Relaxed crystal structures

Cu5Al6 (Immm), relaxed in r2SCAN:
{"group": "Immm", "cell": {"a": 4.124, "b": 5.896, "c": 12.335}, "sites": [["Cu", "2a", 0, 0, 0], ["Cu", "4i", 0, 0, 0.3294], ["Cu", "4j", 0.5, 0, 0.1668], ["Al", "4h", 0, 0.2348, 0.5], ["Al", "8l", 0, 0.2583, 0.1606]]}

TmCuAl (P-62m), relaxed in r2SCAN:
{"group": "P-62m", "cell": {"a": 6.922, "c": 3.945}, "sites": [["Tm", "3f", 0.4148, 0, 0], ["Cu", "1a", 0, 0, 0], ["Cu", "2d", "1/3", "2/3", 0.5], ["Al", "3g", 0.7639, 0, 0.5]]}

TbCu4Al8 (I4/mmm), relaxed in r2SCAN:
{"group": "I4/mmm", "cell": {"a": 8.741, "c": 5.095}, "sites": [["Tb", "2a", 0, 0, 0], ["Cu", "8f", 0.25, 0.25, 0.25], ["Al", "8i", 0.3483, 0, 0], ["Al", "8j", 0.2806, 0.5, 0]]}

NiCuAl (P3m1), relaxed in r2SCAN:
{"group": "P3m1", "cell": {"a": 4.029, "c": 4.995}, "sites": [["Al", "1a", 0, 0, 0], ["Ni", "1b", "1/3", "2/3", 0.1809], ["Al", "1c", "2/3", "1/3", 0.3544], ["Ni", "1a", 0, 0, 0.4932], ["Cu", "1b", "1/3", "2/3", 0.6785], ["Cu", "1c", "2/3", "1/3", 0.8468]]}

Cu4Al3 (R-3), relaxed in r2SCAN:
{"group": "R-3", "cell": {"a": 10.976, "c": 5.081}, "sites": [["Cu", "3a", 0, 0, 0], ["Cu", "3b", 0, 0, 0.5], ["Cu", "18f", 0.0494, 0.2435, 0.1751], ["Al", "18f", 0.0475, 0.2339, 0.6779]]}
